Relaxed crystal structures

Rb2Au2P2Se6 (C2/m), relaxed in r2SCAN+rVV10:
{"group": "C2/m", "cell": {"a": 12.273, "b": 7.3, "c": 8.171, "beta": 114.77}, "sites": [["Rb", "4i", 0.2991, 0, 0.7561], ["Au", "4h", 0, 0.2544, 0.5], ["P", "4i", 0.0254, 0, 0.15], ["Se", "4i", 0.2166, 0, 0.2951], ["Se", "8j", 0.9291, 0.2509, 0.1759]]}

RbAuCl2 (C2/m), relaxed in r2SCAN+rVV10:
{"group": "C2/m", "cell": {"a": 5.744, "b": 5.784, "c": 7.609, "beta": 110.1}, "sites": [["Rb", "2a", 0, 0, 0], ["Au", "2d", 0.5, 0, 0.5], ["Cl", "4i", 0.6034, 0, 0.2363]]}

RbAu3Br4 (C2/m), relaxed in r2SCAN+rVV10:
{"group": "C2/m", "cell": {"a": 6.024, "b": 6.22, "c": 13.026, "beta": 100.56}, "sites": [["Rb", "2c", 0, 0, 0.5], ["Au", "2a", 0, 0, 0], ["Au", "4i", 0.0934, 0, 0.228], ["Br", "4i", 0.7205, 0, 0.1155], ["Br", "4i", 0.436, 0, 0.3585]]}

RbAu2PS4 (I222), relaxed in r2SCAN+rVV10:
{"group": "I222", "cell": {"a": 8.421, "b": 7.83, "c": 6.1}, "sites": [["Rb", "2b", 0.5, 0, 0], ["P", "2a", 0, 0, 0], ["Au", "4f", 0.1738, 0, 0.5], ["S", "8k", 0.1434, 0.1614, 0.1831]]}

RbAu2PS4 (I222), relaxed in r2SCAN:
{"group": "I222", "cell": {"a": 8.6, "b": 8.057, "c": 6.109}, "sites": [["Rb", "2b", 0.5, 0, 0], ["P", "2a", 0, 0, 0], ["Au", "4f", 0.17, 0, 0.5], ["S", "8k", 0.1414, 0.1563, 0.1831]]}

RbAu4InS4 (F222), relaxed in r2SCAN+rVV10:
{"group": "F222", "cell": {"a": 5.989, "b": 6.494, "c": 25.82}, "sites": [["In", "4a", 0, 0, 0], ["Rb", "4c", 0.25, 0.25, 0.25], ["S", "8h", 0.25, 0.25, 0.0468], ["S", "8h", 0.25, 0.25, 0.6834], ["Au", "16k", 0.501, 0.2242, 0.1161]]}

RbKAu2S6 (C2), relaxed in r2SCAN+rVV10:
{"group": "C2", "cell": {"a": 6.292, "b": 12.169, "c": 7.141, "beta": 105.87}, "sites": [["Rb", "2a", 0, 0.855, 0], ["K", "2b", 0, 0.1522, 0.5], ["Au", "2a", 0, 0.5805, 0], ["Au", "2b", 0, 0.4291, 0.5], ["S", "2a", 0, 0.1967, 0], ["S", "2b", 0, 0.8161, 0.5], ["S", "4c", 0.2441, 0.0946, 0.1754], ["S", "4c", 0.7566, 0.9199, 0.3274]]}

RbAuS3 (C2/m), relaxed in r2SCAN+rVV10:
{"group": "C2/m", "cell": {"a": 11.943, "b": 6.942, "c": 6.903, "beta": 90.56}, "sites": [["Rb", "4i", 0.853, 0, 0.3174], ["Au", "4g", 0, 0.2809, 0], ["S", "4i", 0.2123, 0, 0.187], ["S", "8j", 0.1198, 0.2441, 0.2606]]}

RbAuS3 (C2/c), relaxed in r2SCAN+rVV10:
{"group": "C2/c", "cell": {"a": 6.596, "b": 9.944, "c": 8.034, "beta": 84.57}, "sites": [["Rb", "4e", 0, 0.4502, 0.25], ["Au", "4a", 0, 0, 0], ["S", "4e", 0, 0.1236, 0.25], ["S", "8f", 0.0733, 0.7955, 0.132]]}
